Relaxed structures from a DFT study of N at the coincidence interface of Cu(111) with Ta-terminated WC-type TaN(0001)

They can include metastable forms and reference structures, such as a clean host or a free molecule. Learned potentials proposed many of the starting structures, and made any amorphous part.

A periodic cell (Cu84N28Ta36), relaxed in r2SCAN with the first 30 atoms held:
148
Lattice="7.5849 4.3791 0 -7.5849 4.3791 0 0 0 25.7241" pbc="T T T"
N 2.486 1.462 21.23
N -0.05 2.927 21.23
N 5.007 2.927 21.23
N -2.579 4.377 21.23
N 2.478 4.377 21.23
N 7.535 4.377 21.23
N -0.042 5.841 21.23
N 5.015 5.841 21.23
N 2.478 7.306 21.23
Ta -0.865 1.463 22.699
Ta -3.431 2.9 22.699
Ta 1.626 2.899 22.699
Ta -5.96 4.403 22.699
Ta -0.904 4.404 22.699
Ta 4.153 4.404 22.699
Ta -3.393 5.842 22.699
Ta 1.664 5.842 22.699
Ta -0.902 7.279 22.699
Cu -1.906 1.466 25.014
Cu 0.795 1.462 24.975
Cu -5.442 3.501 25.014
Cu -0.385 3.5 25.014
Cu 4.672 3.501 25.014
Cu -2.908 3.8 25.014
Cu 2.149 3.8 25.014
Cu -4.434 5.844 25.014
Cu -1.733 5.841 24.975
Cu 0.622 5.845 25.014
Cu 3.324 5.841 24.975
Cu -0.38 8.179 25.014
Cu 3.286 2.942 1.349
Cu 0.758 7.323 1.346
Cu -0.525 0.794 1.352
Cu -4.259 2.939 1.357
Cu -1.771 2.946 1.35
Cu 0.8 2.938 1.359
Cu -5.591 5.103 1.355
Cu -0.533 5.102 1.356
Cu 4.522 5.102 1.355
Cu -3.049 5.172 1.352
Cu 2.006 5.171 1.353
Cu -1.731 7.318 1.361
Cu -3.066 2.228 3.407
Cu -0.537 2.244 3.412
Cu 1.994 2.225 3.415
Cu -6.873 4.422 3.406
Cu -4.333 4.425 3.404
Cu -1.812 4.423 3.415
Cu 0.723 4.421 3.408
Cu 3.243 4.418 3.413
Cu 5.777 4.426 3.407
Cu -3.064 6.618 3.413
Cu -0.534 6.606 3.41
Cu 1.991 6.619 3.406
Cu -1.842 1.531 5.456
Cu 0.69 1.523 5.46
Cu -5.631 3.715 5.454
Cu -3.101 3.713 5.462
Cu -0.571 3.717 5.478
Cu 1.955 3.703 5.468
Cu 4.485 3.711 5.472
Cu -4.358 5.902 5.467
Cu -1.83 5.906 5.471
Cu 0.694 5.899 5.458
Cu 3.218 5.9 5.457
Cu -0.579 8.092 5.457
Cu -0.622 0.818 7.491
Cu -4.399 3.003 7.505
Cu -1.871 3.01 7.531
Cu 0.657 2.995 7.537
Cu 3.193 2.995 7.537
Cu -5.656 5.199 7.507
Cu -3.116 5.189 7.515
Cu -0.597 5.204 7.539
Cu 1.922 5.173 7.503
Cu 4.448 5.2 7.514
Cu -1.867 7.385 7.543
Cu 0.654 7.381 7.495
Cu -6.987 4.512 9.495
Cu 1.876 6.618 9.513
Cu -3.176 2.326 9.59
Cu -0.654 2.252 9.577
Cu 1.883 2.302 9.613
Cu -4.409 4.498 9.553
Cu -1.858 4.494 9.602
Cu 0.625 4.477 9.595
Cu 3.169 4.481 9.566
Cu 5.66 4.5 9.581
Cu -3.163 6.627 9.586
Cu -0.636 6.708 9.625
Cu -5.829 3.738 11.372
Cu -0.59 3.576 11.625
Cu 4.401 3.669 11.598
Cu 3.136 5.919 11.616
Cu -2.067 1.586 11.729
Cu 0.628 1.553 11.724
Cu -3.087 3.939 11.671
Cu 1.898 3.893 11.677
Cu 0.402 5.895 11.727
Cu -4.568 5.98 11.732
Cu -1.946 6.011 11.745
Cu -0.687 8.292 11.677
N 2.546 7.278 12.887
Ta -0.856 1.44 14.014
Ta 1.657 2.883 14.006
Ta -5.917 4.372 14.009
Ta -0.884 4.406 13.997
Ta 4.191 4.375 14.025
Ta -3.379 5.84 14.04
Ta -0.886 7.274 14.03
Ta -3.382 2.892 14.065
Ta 1.672 5.82 14.053
N 2.5 1.448 15.49
N -0.03 2.913 15.473
N 5.026 2.916 15.496
N -2.556 4.369 15.503
N 2.498 4.362 15.497
N 7.56 4.367 15.488
N -0.025 5.828 15.497
N 5.036 5.825 15.504
N 2.499 7.293 15.519
Ta -0.872 1.454 16.912
Ta -3.399 2.913 16.932
Ta 1.651 2.913 16.91
Ta -5.933 4.375 16.921
Ta -0.874 4.371 16.911
Ta 4.181 4.373 16.917
Ta -3.405 5.832 16.919
Ta 1.652 5.829 16.928
Ta -0.873 7.293 16.916
N 2.49 1.457 18.363
N -0.037 2.917 18.361
N 5.019 2.917 18.363
N -2.564 4.376 18.366
N 2.491 4.373 18.365
N 7.548 4.376 18.363
N -0.038 5.834 18.365
N 5.022 5.833 18.366
N 2.49 7.296 18.368
Ta -0.885 1.459 19.808
Ta -3.412 2.919 19.811
Ta 1.644 2.919 19.807
Ta -5.941 4.378 19.809
Ta -0.884 4.378 19.808
Ta 4.173 4.377 19.809
Ta -3.414 5.838 19.809
Ta 1.643 5.838 19.811
Ta -0.885 7.298 19.808

A periodic cell (Cu83N28Ta36), relaxed in r2SCAN with the first 30 atoms held:
147
Lattice="7.5849 4.3791 0 -7.5849 4.3791 0 0 0 25.7241" pbc="T T T"
N 2.486 1.462 21.23
N -0.05 2.927 21.23
N 5.007 2.927 21.23
N -2.579 4.377 21.23
N 2.478 4.377 21.23
N 7.535 4.377 21.23
N -0.042 5.841 21.23
N 5.015 5.841 21.23
N 2.478 7.306 21.23
Ta -0.865 1.463 22.699
Ta -3.431 2.9 22.699
Ta 1.626 2.899 22.699
Ta -5.96 4.403 22.699
Ta -0.904 4.404 22.699
Ta 4.153 4.404 22.699
Ta -3.393 5.842 22.699
Ta 1.664 5.842 22.699
Ta -0.902 7.279 22.699
Cu -1.906 1.466 25.014
Cu 0.795 1.462 24.975
Cu -5.442 3.501 25.014
Cu -0.385 3.5 25.014
Cu 4.672 3.501 25.014
Cu -2.908 3.8 25.014
Cu 2.149 3.8 25.014
Cu -4.434 5.844 25.014
Cu -1.733 5.841 24.975
Cu 0.622 5.845 25.014
Cu 3.324 5.841 24.975
Cu -0.38 8.179 25.014
Cu -0.499 0.729 1.369
Cu -4.235 2.872 1.365
Cu -1.745 2.881 1.359
Cu 0.822 2.871 1.368
Cu 3.31 2.881 1.359
Cu -5.563 5.038 1.362
Cu -0.505 5.038 1.36
Cu 4.55 5.037 1.363
Cu -3.024 5.105 1.37
Cu 2.03 5.105 1.369
Cu -1.707 7.25 1.366
Cu 0.782 7.26 1.359
Cu -3.018 2.106 3.426
Cu -0.492 2.12 3.435
Cu 2.039 2.105 3.433
Cu -6.826 4.304 3.43
Cu -4.287 4.305 3.425
Cu -1.762 4.301 3.43
Cu 0.77 4.302 3.429
Cu 3.289 4.3 3.432
Cu 5.824 4.301 3.424
Cu -3.02 6.5 3.431
Cu -0.489 6.483 3.429
Cu 2.038 6.5 3.428
Cu -1.771 1.347 5.489
Cu 0.758 1.35 5.499
Cu -5.564 3.542 5.482
Cu -3.032 3.537 5.484
Cu -0.503 3.537 5.503
Cu 2.022 3.534 5.5
Cu 4.55 3.537 5.497
Cu -4.292 5.728 5.496
Cu -1.768 5.725 5.488
Cu 0.764 5.727 5.491
Cu 3.286 5.727 5.49
Cu -0.511 7.914 5.489
Cu -4.317 2.779 7.539
Cu -5.566 4.97 7.544
Cu -0.506 4.97 7.548
Cu 4.538 4.962 7.55
Cu 0.747 7.159 7.548
Cu -0.524 0.578 7.553
Cu -1.783 2.769 7.558
Cu 0.745 2.771 7.579
Cu 3.276 2.766 7.57
Cu -3.034 4.955 7.56
Cu 2.013 4.955 7.562
Cu -1.787 7.142 7.559
Cu -3.085 2.018 9.596
Cu -0.54 1.984 9.633
Cu 1.985 2.029 9.649
Cu -6.809 4.225 9.592
Cu -4.33 4.201 9.608
Cu -1.739 4.209 9.605
Cu 0.74 4.185 9.649
Cu 3.271 4.173 9.627
Cu 5.769 4.189 9.616
Cu -3.079 6.356 9.644
Cu -0.538 6.407 9.62
Cu 1.975 6.365 9.602
Cu -3.002 3.526 11.608
Cu 3.258 5.636 11.623
Cu -0.434 7.962 11.613
Cu -1.944 1.217 11.704
Cu 0.725 1.27 11.733
Cu -5.537 3.321 11.715
Cu -0.505 3.313 11.733
Cu 4.616 3.29 11.729
Cu -4.468 5.59 11.718
Cu -1.815 5.602 11.749
Cu 0.564 5.599 11.707
N 2.463 4.408 12.828
Ta 1.653 2.96 13.942
Ta -0.859 1.493 14.004
Ta -3.418 2.934 14.032
Ta -5.939 4.424 14.005
Ta -0.901 4.413 14.032
Ta 4.166 4.422 14.039
Ta -3.389 5.854 14.03
Ta 1.663 5.873 14.048
Ta -0.905 7.292 13.995
N -2.563 1.483 15.495
N 2.49 1.489 15.471
N -5.097 2.949 15.498
N -0.033 2.945 15.472
N 5.014 2.947 15.492
N -2.572 4.394 15.491
N 2.485 4.398 15.5
N 7.543 4.399 15.468
N -0.037 5.863 15.495
Ta -0.882 1.476 16.904
Ta -3.413 2.936 16.914
Ta 1.643 2.934 16.902
Ta -5.942 4.399 16.904
Ta -0.882 4.395 16.911
Ta 4.175 4.396 16.921
Ta -3.415 5.858 16.91
Ta 1.642 5.859 16.923
Ta -0.884 7.318 16.906
N 2.484 1.474 18.356
N -0.042 2.932 18.356
N 5.014 2.932 18.361
N -2.572 4.392 18.359
N 2.484 4.39 18.361
N 7.541 4.392 18.356
N -0.045 5.853 18.361
N 5.015 5.852 18.361
N 2.484 7.314 18.361
Ta -0.888 1.467 19.804
Ta -3.416 2.928 19.807
Ta 1.64 2.927 19.803
Ta -5.945 4.387 19.804
Ta -0.888 4.386 19.805
Ta 4.169 4.386 19.807
Ta -3.417 5.846 19.805
Ta 1.639 5.846 19.808
Ta -0.888 7.307 19.805

A periodic cell (Cu84N28Ta36), relaxed in r2SCAN with the first 30 atoms held:
148
Lattice="7.5849 4.3791 0 -7.5849 4.3791 0 0 0 25.7241" pbc="T T T"
N 2.486 1.462 21.23
N -0.05 2.927 21.23
N 5.007 2.927 21.23
N -2.579 4.377 21.23
N 2.478 4.377 21.23
N 7.535 4.377 21.23
N -0.042 5.841 21.23
N 5.015 5.841 21.23
N 2.478 7.306 21.23
Ta -0.865 1.463 22.699
Ta -3.431 2.9 22.699
Ta 1.626 2.899 22.699
Ta -5.96 4.403 22.699
Ta -0.904 4.404 22.699
Ta 4.153 4.404 22.699
Ta -3.393 5.842 22.699
Ta 1.664 5.842 22.699
Ta -0.902 7.279 22.699
Cu -1.906 1.466 25.014
Cu 0.795 1.462 24.975
Cu -5.442 3.501 25.014
Cu -0.385 3.5 25.014
Cu 4.672 3.501 25.014
Cu -2.908 3.8 25.014
Cu 2.149 3.8 25.014
Cu -4.434 5.844 25.014
Cu -1.733 5.841 24.975
Cu 0.622 5.845 25.014
Cu 3.324 5.841 24.975
Cu -0.38 8.179 25.014
Cu 3.325 2.921 1.349
Cu -0.483 0.771 1.358
Cu -4.219 2.915 1.357
Cu -1.732 2.922 1.354
Cu 0.837 2.914 1.361
Cu -5.549 5.079 1.361
Cu -3.01 5.15 1.361
Cu -0.493 5.078 1.359
Cu 2.044 5.148 1.36
Cu 4.562 5.08 1.362
Cu -1.691 7.295 1.36
Cu 0.796 7.301 1.353
Cu -2.992 2.186 3.42
Cu -0.465 2.197 3.42
Cu 2.068 2.183 3.419
Cu -6.798 4.379 3.416
Cu -4.257 4.381 3.415
Cu -1.739 4.378 3.421
Cu 0.794 4.379 3.416
Cu 3.314 4.377 3.42
Cu 5.851 4.384 3.416
Cu -2.992 6.58 3.419
Cu -0.463 6.562 3.416
Cu 2.066 6.577 3.416
Cu -1.73 1.464 5.48
Cu 0.8 1.459 5.474
Cu -2.993 3.649 5.481
Cu -0.468 3.649 5.48
Cu 2.058 3.645 5.481
Cu -5.523 3.654 5.469
Cu 4.587 3.656 5.48
Cu -4.251 5.841 5.479
Cu -1.729 5.84 5.474
Cu 0.802 5.839 5.468
Cu 3.325 5.839 5.475
Cu -0.47 8.027 5.47
Cu -0.465 0.722 7.526
Cu -4.264 2.925 7.526
Cu 0.788 2.911 7.543
Cu 3.327 2.921 7.543
Cu -5.512 5.118 7.531
Cu -2.98 5.105 7.543
Cu -0.456 5.114 7.524
Cu 2.066 5.1 7.531
Cu 4.59 5.125 7.543
Cu -1.74 7.303 7.531
Cu 0.799 7.3 7.523
Cu -1.729 2.921 7.553
Cu -0.484 2.141 9.607
Cu -3.025 2.233 9.607
Cu 2.043 2.22 9.607
Cu -6.745 4.391 9.573
Cu -4.239 4.396 9.587
Cu -1.676 4.387 9.606
Cu 0.804 4.357 9.586
Cu 3.363 4.384 9.607
Cu 5.834 4.388 9.585
Cu -3.008 6.537 9.607
Cu 2.054 6.53 9.574
Cu -0.494 6.598 9.573
Cu -5.368 3.567 11.587
Cu 0.651 5.748 11.585
Cu -0.468 8.2 11.583
Cu -1.876 1.461 11.685
Cu 0.787 1.487 11.724
Cu -0.394 3.522 11.686
Cu 4.668 3.5 11.696
Cu -2.915 3.775 11.686
Cu 2.157 3.791 11.695
Cu -4.427 5.849 11.696
Cu -1.747 5.817 11.724
Cu 3.357 5.837 11.724
N 0.796 7.298 12.863
Ta -0.881 1.493 14.026
Ta -3.396 2.899 14.027
Ta 1.625 2.897 14.027
Ta -5.923 4.444 14.008
Ta -0.921 4.374 14.027
Ta 4.151 4.406 14.027
Ta -3.389 5.843 14.027
Ta 1.682 5.79 14.008
Ta -0.956 7.29 14.007
N 2.491 1.471 15.506
N -0.048 2.928 15.498
N 4.997 2.927 15.506
N -2.58 4.379 15.499
N 2.483 4.369 15.507
N 7.54 4.382 15.475
N -0.048 5.844 15.474
N 5.015 5.839 15.498
N 2.48 7.299 15.475
Ta -0.889 1.462 16.916
Ta -3.419 2.921 16.916
Ta 1.64 2.922 16.92
Ta -5.945 4.381 16.907
Ta -0.89 4.382 16.916
Ta 4.166 4.379 16.92
Ta -3.42 5.842 16.92
Ta 1.638 5.84 16.908
Ta -0.89 7.302 16.907
N 2.481 1.462 18.363
N -0.048 2.922 18.364
N 5.01 2.922 18.363
N -2.576 4.381 18.364
N 2.48 4.382 18.363
N 7.539 4.38 18.356
N -0.046 5.843 18.356
N 5.01 5.841 18.364
N 2.479 7.301 18.356
Ta -0.89 1.462 19.808
Ta -3.418 2.922 19.808
Ta 1.638 2.922 19.809
Ta -5.946 4.381 19.806
Ta -0.89 4.381 19.808
Ta 4.167 4.381 19.809
Ta -3.418 5.841 19.809
Ta 1.638 5.841 19.806
Ta -0.889 7.301 19.806

A periodic cell (Cu84N28Ta36), relaxed in r2SCAN with the first 30 atoms held:
148
Lattice="7.5849 4.3791 0 -7.5849 4.3791 0 0 0 25.7241" pbc="T T T"
N 2.486 1.462 21.23
N -0.05 2.927 21.23
N 5.007 2.927 21.23
N -2.579 4.377 21.23
N 2.478 4.377 21.23
N 7.535 4.377 21.23
N -0.042 5.841 21.23
N 5.015 5.841 21.23
N 2.478 7.306 21.23
Ta -0.865 1.463 22.699
Ta -3.431 2.9 22.699
Ta 1.626 2.899 22.699
Ta -5.96 4.403 22.699
Ta -0.904 4.404 22.699
Ta 4.153 4.404 22.699
Ta -3.393 5.842 22.699
Ta 1.664 5.842 22.699
Ta -0.902 7.279 22.699
Cu -1.906 1.466 25.014
Cu 0.795 1.462 24.975
Cu -5.442 3.501 25.014
Cu -0.385 3.5 25.014
Cu 4.672 3.501 25.014
Cu -2.908 3.8 25.014
Cu 2.149 3.8 25.014
Cu -4.434 5.844 25.014
Cu -1.733 5.841 24.975
Cu 0.622 5.845 25.014
Cu 3.324 5.841 24.975
Cu -0.38 8.179 25.014
Cu -0.483 0.769 1.359
Cu -4.218 2.916 1.36
Cu -1.732 2.921 1.352
Cu 0.837 2.915 1.359
Cu 3.325 2.923 1.352
Cu -5.551 5.078 1.361
Cu -0.494 5.08 1.36
Cu 4.564 5.08 1.359
Cu -3.012 5.151 1.36
Cu 2.046 5.151 1.358
Cu -1.693 7.295 1.359
Cu 0.795 7.301 1.352
Cu -2.99 2.185 3.42
Cu -0.464 2.197 3.417
Cu 2.066 2.184 3.416
Cu -6.799 4.378 3.421
Cu -4.262 4.382 3.419
Cu -1.743 4.379 3.417
Cu 0.796 4.382 3.408
Cu 3.317 4.381 3.418
Cu 5.852 4.382 3.415
Cu -2.993 6.58 3.42
Cu -0.465 6.565 3.418
Cu 2.065 6.579 3.415
Cu -1.724 1.461 5.479
Cu 0.8 1.457 5.472
Cu -2.996 3.65 5.48
Cu -5.526 3.653 5.479
Cu -0.468 3.654 5.467
Cu 2.06 3.65 5.467
Cu 4.588 3.658 5.48
Cu -4.257 5.844 5.478
Cu -1.735 5.841 5.473
Cu 0.8 5.842 5.466
Cu 3.329 5.845 5.473
Cu -0.472 8.027 5.481
Cu -0.455 0.717 7.539
Cu -4.262 2.926 7.54
Cu -1.725 2.925 7.536
Cu 0.792 2.919 7.517
Cu 3.323 2.926 7.536
Cu -5.516 5.114 7.539
Cu -2.995 5.107 7.54
Cu -0.465 5.12 7.517
Cu 2.07 5.108 7.517
Cu 4.601 5.129 7.539
Cu -1.749 7.3 7.54
Cu 0.798 7.297 7.537
Cu -0.475 2.139 9.581
Cu -3.006 2.24 9.607
Cu 2.03 2.209 9.585
Cu -6.738 4.368 9.607
Cu -4.257 4.382 9.62
Cu -1.699 4.402 9.585
Cu 0.8 4.382 9.553
Cu 3.379 4.4 9.581
Cu 5.856 4.382 9.601
Cu -3.028 6.537 9.608
Cu 2.066 6.535 9.585
Cu -0.507 6.607 9.581
Cu -0.46 3.494 11.579
Cu 2.2 3.735 11.581
Cu 0.661 5.913 11.577
Cu 0.772 1.437 11.72
Cu -1.87 1.458 11.684
Cu -5.416 3.498 11.702
Cu 4.667 3.532 11.686
Cu -2.912 3.819 11.702
Cu -4.444 5.826 11.7
Cu 3.363 5.833 11.72
Cu -1.739 5.877 11.72
Cu -0.394 8.153 11.687
N 0.798 4.382 12.889
Ta -0.882 1.431 14.027
Ta -3.435 2.898 14.026
Ta 1.664 2.856 14.008
Ta -5.96 4.408 14.026
Ta -0.96 4.39 14.008
Ta 4.188 4.405 14.027
Ta -3.39 5.84 14.026
Ta 1.682 5.898 14.007
Ta -0.922 7.309 14.027
N 2.492 1.453 15.508
N -0.046 2.921 15.475
N 5.004 2.925 15.498
N -2.59 4.377 15.508
N 2.48 4.384 15.475
N 7.537 4.376 15.498
N -0.05 5.84 15.475
N 5.014 5.844 15.499
N 2.483 7.316 15.508
Ta -0.89 1.462 16.916
Ta -3.419 2.924 16.92
Ta 1.639 2.922 16.908
Ta -5.945 4.381 16.92
Ta -0.891 4.38 16.907
Ta 4.166 4.382 16.916
Ta -3.42 5.84 16.92
Ta 1.637 5.842 16.907
Ta -0.89 7.3 16.916
N 2.481 1.463 18.363
N -0.046 2.923 18.356
N 5.009 2.923 18.364
N -2.575 4.381 18.363
N 2.479 4.382 18.356
N 7.537 4.381 18.364
N -0.047 5.839 18.356
N 5.01 5.841 18.364
N 2.48 7.301 18.363
Ta -0.89 1.462 19.808
Ta -3.418 2.922 19.809
Ta 1.638 2.922 19.806
Ta -5.947 4.381 19.809
Ta -0.889 4.381 19.806
Ta 4.167 4.381 19.808
Ta -3.419 5.841 19.809
Ta 1.637 5.841 19.806
Ta -0.89 7.301 19.808

A periodic cell (Cu84N28Ta36), relaxed in r2SCAN with the first 30 atoms held:
148
Lattice="7.5849 4.3791 0 -7.5849 4.3791 0 0 0 25.7241" pbc="T T T"
N 2.486 1.462 21.23
N -0.05 2.927 21.23
N 5.007 2.927 21.23
N -2.579 4.377 21.23
N 2.478 4.377 21.23
N 7.535 4.377 21.23
N -0.042 5.841 21.23
N 5.015 5.841 21.23
N 2.478 7.306 21.23
Ta -0.865 1.463 22.699
Ta -3.431 2.9 22.699
Ta 1.626 2.899 22.699
Ta -5.96 4.403 22.699
Ta -0.904 4.404 22.699
Ta 4.153 4.404 22.699
Ta -3.393 5.842 22.699
Ta 1.664 5.842 22.699
Ta -0.902 7.279 22.699
Cu -1.906 1.466 25.014
Cu 0.795 1.462 24.975
Cu -5.442 3.501 25.014
Cu -0.385 3.5 25.014
Cu 4.672 3.501 25.014
Cu -2.908 3.8 25.014
Cu 2.149 3.8 25.014
Cu -4.434 5.844 25.014
Cu -1.733 5.841 24.975
Cu 0.622 5.845 25.014
Cu 3.324 5.841 24.975
Cu -0.38 8.179 25.014
Cu -1.73 2.92 1.347
Cu 3.33 2.92 1.347
Cu 0.8 7.296 1.347
Cu -0.479 0.769 1.351
Cu -4.215 2.912 1.353
Cu 0.842 2.912 1.35
Cu -5.547 5.075 1.352
Cu -3.008 5.148 1.354
Cu -0.49 5.075 1.355
Cu 2.049 5.147 1.354
Cu 4.567 5.076 1.355
Cu -1.686 7.291 1.354
Cu -2.987 2.179 3.409
Cu -0.458 2.195 3.4
Cu 2.075 2.179 3.401
Cu -6.79 4.371 3.401
Cu -4.255 4.377 3.401
Cu -1.736 4.375 3.411
Cu 0.804 4.373 3.401
Cu 3.325 4.376 3.41
Cu 5.862 4.377 3.402
Cu -2.982 6.574 3.409
Cu -0.456 6.555 3.41
Cu 2.073 6.569 3.409
Cu 0.809 1.452 5.44
Cu -1.719 1.457 5.454
Cu -5.515 3.641 5.454
Cu -2.994 3.644 5.463
Cu -0.462 3.645 5.454
Cu 2.075 3.641 5.455
Cu 4.607 3.651 5.463
Cu -4.242 5.837 5.453
Cu -1.719 5.831 5.471
Cu 0.813 5.823 5.461
Cu 3.337 5.832 5.472
Cu -0.455 8.015 5.455
Cu -0.447 0.715 7.487
Cu -4.262 2.912 7.526
Cu -1.732 2.919 7.508
Cu 0.807 2.91 7.487
Cu 3.357 2.921 7.508
Cu -5.503 5.105 7.485
Cu -2.984 5.101 7.521
Cu -0.447 5.095 7.52
Cu 2.085 5.082 7.527
Cu 4.619 5.115 7.526
Cu -1.712 7.293 7.52
Cu 0.814 7.271 7.507
Cu -0.491 2.168 9.511
Cu 2.095 2.217 9.508
Cu -6.737 4.334 9.507
Cu -3.019 2.219 9.588
Cu 0.817 4.348 9.583
Cu -4.251 4.374 9.583
Cu -1.697 4.383 9.576
Cu 3.405 4.383 9.589
Cu 5.89 4.369 9.583
Cu -2.966 6.538 9.579
Cu 2.065 6.5 9.592
Cu -0.468 6.557 9.574
Cu 0.82 1.443 11.39
Cu -1.882 1.429 11.631
Cu -5.405 3.494 11.649
Cu -0.405 3.535 11.627
Cu 2.173 3.777 11.637
Cu -4.34 5.836 11.613
Cu -0.366 8.086 11.617
Cu 4.704 3.506 11.69
Cu -2.897 3.767 11.677
Cu -1.709 5.824 11.721
Cu 0.667 5.803 11.669
Cu 3.344 5.825 11.743
N 0.793 1.464 13.246
Ta -0.995 1.466 14.02
Ta -3.429 2.91 14.023
Ta 1.683 3.014 14.02
Ta -5.9 4.295 14.019
Ta -0.917 4.427 14.021
Ta 4.155 4.394 14.025
Ta -3.369 5.842 14.017
Ta 1.652 5.845 14.022
Ta -0.92 7.259 14.018
N 2.499 1.464 15.493
N -0.061 2.942 15.495
N 5.004 2.927 15.499
N -2.58 4.38 15.499
N 2.488 4.401 15.528
N 7.524 4.365 15.494
N -0.046 5.843 15.499
N 4.987 5.843 15.528
N 2.488 7.286 15.527
Ta -0.891 1.463 16.911
Ta -3.421 2.921 16.928
Ta 1.636 2.922 16.911
Ta -5.949 4.384 16.911
Ta -0.892 4.382 16.918
Ta 4.164 4.384 16.929
Ta -3.421 5.842 16.917
Ta 1.638 5.843 16.928
Ta -0.892 7.302 16.917
N 2.478 1.463 18.36
N -0.048 2.921 18.36
N 5.008 2.922 18.368
N -2.577 4.383 18.368
N 2.479 4.382 18.369
N 7.537 4.384 18.36
N -0.049 5.842 18.368
N 5.009 5.842 18.37
N 2.479 7.302 18.369
Ta -0.891 1.462 19.807
Ta -3.418 2.923 19.812
Ta 1.638 2.922 19.807
Ta -5.947 4.382 19.807
Ta -0.89 4.381 19.809
Ta 4.167 4.381 19.812
Ta -3.42 5.841 19.808
Ta 1.637 5.841 19.812
Ta -0.89 7.301 19.808

A periodic cell (Cu83N28Ta36), relaxed in r2SCAN with the first 30 atoms held:
147
Lattice="7.5849 4.3791 0 -7.5849 4.3791 0 0 0 25.7241" pbc="T T T"
N 2.486 1.462 21.23
N -0.05 2.927 21.23
N 5.007 2.927 21.23
N -2.579 4.377 21.23
N 2.478 4.377 21.23
N 7.535 4.377 21.23
N -0.042 5.841 21.23
N 5.015 5.841 21.23
N 2.478 7.306 21.23
Ta -0.865 1.463 22.699
Ta -3.431 2.9 22.699
Ta 1.626 2.899 22.699
Ta -5.96 4.403 22.699
Ta -0.904 4.404 22.699
Ta 4.153 4.404 22.699
Ta -3.393 5.842 22.699
Ta 1.664 5.842 22.699
Ta -0.902 7.279 22.699
Cu -1.906 1.466 25.014
Cu 0.795 1.462 24.975
Cu -5.442 3.501 25.014
Cu -0.385 3.5 25.014
Cu 4.672 3.501 25.014
Cu -2.908 3.8 25.014
Cu 2.149 3.8 25.014
Cu -4.434 5.844 25.014
Cu -1.733 5.841 24.975
Cu 0.622 5.845 25.014
Cu 3.324 5.841 24.975
Cu -0.38 8.179 25.014
Cu -0.481 0.772 1.37
Cu -4.22 2.918 1.368
Cu -1.733 2.924 1.363
Cu 0.837 2.916 1.37
Cu 3.327 2.923 1.363
Cu -5.549 5.081 1.371
Cu -3.009 5.149 1.374
Cu -0.492 5.083 1.375
Cu 2.045 5.149 1.368
Cu 4.566 5.08 1.369
Cu -1.693 7.295 1.373
Cu 0.796 7.301 1.363
Cu -2.992 2.189 3.436
Cu -0.463 2.205 3.437
Cu 2.07 2.184 3.437
Cu -6.8 4.378 3.438
Cu -4.262 4.384 3.435
Cu -1.739 4.383 3.448
Cu 0.798 4.382 3.436
Cu 3.32 4.381 3.436
Cu 5.854 4.385 3.436
Cu -2.99 6.577 3.447
Cu -0.465 6.565 3.447
Cu 2.064 6.577 3.436
Cu -1.726 1.474 5.497
Cu 0.799 1.463 5.491
Cu 2.068 3.647 5.498
Cu -5.531 3.651 5.498
Cu -3 3.656 5.506
Cu -0.465 3.664 5.514
Cu 4.596 3.656 5.506
Cu -4.249 5.838 5.513
Cu -1.729 5.842 5.536
Cu 0.799 5.838 5.505
Cu 3.328 5.842 5.498
Cu -0.475 8.028 5.515
Cu -0.46 0.731 7.555
Cu -4.276 2.927 7.56
Cu -1.731 2.943 7.57
Cu 0.797 2.925 7.555
Cu 3.346 2.92 7.57
Cu -5.517 5.118 7.555
Cu -2.984 5.098 7.618
Cu -0.451 5.13 7.618
Cu 2.074 5.096 7.56
Cu 4.606 5.131 7.559
Cu -1.746 7.305 7.619
Cu 0.788 7.293 7.571
Cu -0.485 2.158 9.596
Cu 2.045 2.233 9.597
Cu -3.036 2.263 9.608
Cu -6.74 4.384 9.598
Cu 3.411 4.388 9.609
Cu 2.028 6.501 9.61
Cu 0.824 4.342 9.653
Cu -4.302 4.385 9.655
Cu -1.647 4.376 9.719
Cu 5.883 4.425 9.653
Cu -3.038 6.509 9.72
Cu -0.496 6.648 9.721
Cu -1.983 1.64 11.704
Cu -5.543 3.34 11.71
Cu 4.864 3.58 11.716
Cu 2.347 3.783 11.707
Cu -3.055 3.925 11.717
Cu 0.596 5.644 11.716
Cu 3.33 5.84 11.732
Cu -0.041 3.145 11.789
Cu 7.349 4.267 11.789
Cu -4.908 5.727 11.788
Cu -1.73 5.847 11.777
N 0.802 1.459 12.658
Ta -0.862 1.469 14.027
Ta -3.43 2.904 14.011
Ta 1.629 2.895 14.028
Ta -5.968 4.403 14.03
Ta -0.912 4.415 13.991
Ta 4.156 4.399 14.012
Ta -3.378 5.844 13.991
Ta 1.659 5.841 14.011
Ta -0.908 7.265 13.992
N 2.486 1.462 15.486
N -0.05 2.928 15.487
N 5.012 2.925 15.471
N -2.58 4.383 15.47
N 2.482 4.382 15.482
N 7.534 4.377 15.487
N -0.047 5.837 15.471
N 5.009 5.843 15.482
N 2.48 7.3 15.482
Ta -0.895 1.462 16.91
Ta -3.418 2.924 16.905
Ta 1.641 2.926 16.911
Ta -5.945 4.377 16.911
Ta -0.891 4.382 16.902
Ta 4.168 4.38 16.905
Ta -3.418 5.842 16.902
Ta 1.636 5.841 16.905
Ta -0.89 7.3 16.903
N 2.482 1.462 18.355
N -0.048 2.923 18.355
N 5.009 2.922 18.354
N -2.576 4.381 18.354
N 2.481 4.382 18.356
N 7.537 4.38 18.355
N -0.047 5.841 18.354
N 5.008 5.841 18.356
N 2.482 7.3 18.356
Ta -0.89 1.462 19.805
Ta -3.418 2.922 19.804
Ta 1.638 2.922 19.805
Ta -5.946 4.381 19.805
Ta -0.89 4.381 19.803
Ta 4.167 4.381 19.804
Ta -3.419 5.841 19.803
Ta 1.638 5.841 19.804
Ta -0.89 7.301 19.803
